Relaxed surfaces of Sc2AuZn (P4/mmm)

Miller indices refer to the conventional cell with roughly a = 4.8 Å, c = 3.4 Å. A slab's termination, or an adsorbate's site, needn't be the most stable one. Unless it was free, the lattice is the bulk crystal's, which may come from another functional.

A (100) slab (2 Au, 4 Sc and 2 Zn atoms), relaxed in RPBE with the first 4 atoms held:
8
Lattice="3.4367 0 0 0 4.8092 0 0 0 22.1138" pbc="T T F"
Sc 1.718 2.405 6.212
Au 0 0 6.417
Sc 1.718 0 8.605
Zn 0 2.405 8.605
Sc 1.718 2.405 11.038
Au 0 0 11.055
Sc 1.718 0 13.41
Zn 0 2.405 13.47

A (100) slab (2 Au, 4 Sc and 2 Zn atoms), relaxed in RPBE with the first 4 atoms held:
8
Lattice="3.4367 0 0 0 4.8092 0 0 0 22.1138" pbc="T T F"
Sc 1.718 0 6.236
Zn 0 2.405 6.172
Au 0 0 8.605
Sc 1.718 2.405 8.605
Sc 1.718 0 11.005
Zn 0 2.405 11.112
Au 0 0 13.204
Sc 1.718 2.405 13.457

A (100) slab with H added as an adsorbate (8 Au, 1 H, 16 Sc and 8 Zn atoms), relaxed in RPBE with the first 16 atoms held:
33
Lattice="6.8733 4.8092 0 -6.8733 4.8092 0 0 0 22.1138" pbc="T T F"
Sc -1.718 2.405 6.212
Sc 1.718 2.405 6.212
Sc -1.718 7.214 6.212
Sc 1.718 7.214 6.212
Au 0 0 6.417
Au -3.437 4.809 6.417
Au 0 4.809 6.417
Au 3.437 4.809 6.417
Zn -3.437 2.405 8.605
Zn 0 2.405 8.605
Zn 3.437 2.405 8.605
Sc -5.155 4.809 8.605
Sc -1.718 4.809 8.605
Sc 1.718 4.809 8.605
Sc 5.155 4.809 8.605
Zn 0 7.214 8.605
Au 0 0.015 11.035
Au 0 4.884 10.99
Sc -1.729 7.233 11.034
Sc 1.729 7.233 11.034
Sc -1.701 2.414 11.052
Sc 1.701 2.414 11.052
Au -3.437 4.83 11.114
Au 3.437 4.83 11.114
Sc -5.201 4.807 13.435
Sc -1.7 4.784 13.403
Sc 1.7 4.784 13.403
Sc 5.201 4.807 13.435
Zn 0 7.148 13.42
Zn 0 2.408 13.536
Zn -3.44 7.199 13.451
Zn 3.44 7.199 13.451
H 0 0.644 14.444

A (100) slab with H added as an adsorbate (8 Au, 1 H, 16 Sc and 8 Zn atoms), relaxed in RPBE with the first 16 atoms held:
33
Lattice="6.8733 4.8092 0 -6.8733 4.8092 0 0 0 22.1138" pbc="T T F"
Zn -3.437 2.405 6.172
Zn 0 2.405 6.172
Zn 3.437 2.405 6.172
Sc -5.155 4.809 6.236
Sc -1.718 4.809 6.236
Sc 1.718 4.809 6.236
Sc 5.155 4.809 6.236
Zn 0 7.214 6.172
Au 0 0 8.605
Sc -1.718 2.405 8.605
Sc 1.718 2.405 8.605
Au -3.437 4.809 8.605
Au 0 4.809 8.605
Au 3.437 4.809 8.605
Sc -1.718 7.214 8.605
Sc 1.718 7.214 8.605
Sc -5.14 4.81 11.012
Sc -1.733 4.808 11.012
Sc 1.733 4.808 11.012
Sc 5.14 4.81 11.012
Zn -3.404 2.405 11.148
Zn 0 2.405 11.129
Zn 3.404 2.405 11.148
Zn 0 7.214 11.093
Au -3.437 4.809 13.226
Au 3.437 4.809 13.226
Au 0 4.94 13.154
Au 0 9.487 13.154
Sc -1.754 7.214 13.466
Sc 1.754 7.214 13.466
Sc -1.626 2.405 13.561
Sc 1.626 2.405 13.561
H 0 2.405 14.717

A (100) slab with CO added as an adsorbate (8 Au, 1 C, 1 O, 16 Sc and 8 Zn atoms), relaxed in RPBE with the first 16 atoms held:
34
Lattice="6.8733 4.8092 0 -6.8733 4.8092 0 0 0 22.1138" pbc="T T F"
Sc -1.718 2.405 6.212
Sc 1.718 2.405 6.212
Sc -1.718 7.214 6.212
Sc 1.718 7.214 6.212
Au 0 0 6.417
Au -3.437 4.809 6.417
Au 0 4.809 6.417
Au 3.437 4.809 6.417
Zn -3.437 2.405 8.605
Zn 0 2.405 8.605
Zn 3.437 2.405 8.605
Sc -5.155 4.809 8.605
Sc -1.718 4.809 8.605
Sc 1.718 4.809 8.605
Sc 5.155 4.809 8.605
Zn 0 7.214 8.605
Sc -1.705 2.376 11.033
Au 0.002 4.814 10.976
Au 3.395 4.815 11.049
Au 6.86 4.806 10.963
Sc -1.707 7.249 11.037
Sc 1.699 2.353 11.083
Au -3.42 4.812 11.079
Sc 1.703 7.268 11.069
Zn -3.399 2.391 13.371
Sc -1.667 4.804 13.353
Sc 1.684 4.81 13.355
Zn -3.402 7.226 13.375
Zn -0.018 2.403 13.52
Sc 5.289 4.816 13.549
Zn -0.013 7.2 13.496
Sc -5.146 4.799 13.706
C -0.08 0.132 14.989
O -5.879 4.944 15.657

A (100) slab with CO added as an adsorbate (8 Au, 1 C, 1 O, 16 Sc and 8 Zn atoms), relaxed in RPBE with the first 16 atoms held:
34
Lattice="6.8733 4.8092 0 -6.8733 4.8092 0 0 0 22.1138" pbc="T T F"
Sc -1.718 2.405 6.212
Sc 1.718 2.405 6.212
Sc -1.718 7.214 6.212
Sc 1.718 7.214 6.212
Au 0 0 6.417
Au -3.437 4.809 6.417
Au 0 4.809 6.417
Au 3.437 4.809 6.417
Zn -3.437 2.405 8.605
Zn 0 2.405 8.605
Zn 3.437 2.405 8.605
Sc -5.155 4.809 8.605
Sc -1.718 4.809 8.605
Sc 1.718 4.809 8.605
Sc 5.155 4.809 8.605
Zn 0 7.214 8.605
Sc -1.718 2.355 11.028
Sc 1.739 2.4 10.996
Au 3.496 4.745 11.018
Sc 1.697 7.209 10.996
Au -0.059 9.554 11.018
Au -3.39 4.773 11.074
Au -0.047 4.773 11.074
Sc -1.718 7.188 11.101
Zn -3.622 2.573 13.33
Zn 0.186 2.573 13.33
Sc -5.199 4.884 13.3
Sc 1.762 4.884 13.3
Zn 3.437 2.463 13.491
Zn -0.001 7.273 13.491
Sc -1.718 4.636 13.578
Sc 5.155 5.023 13.676
C -1.718 2.637 14.399
O -1.718 1.551 15.17
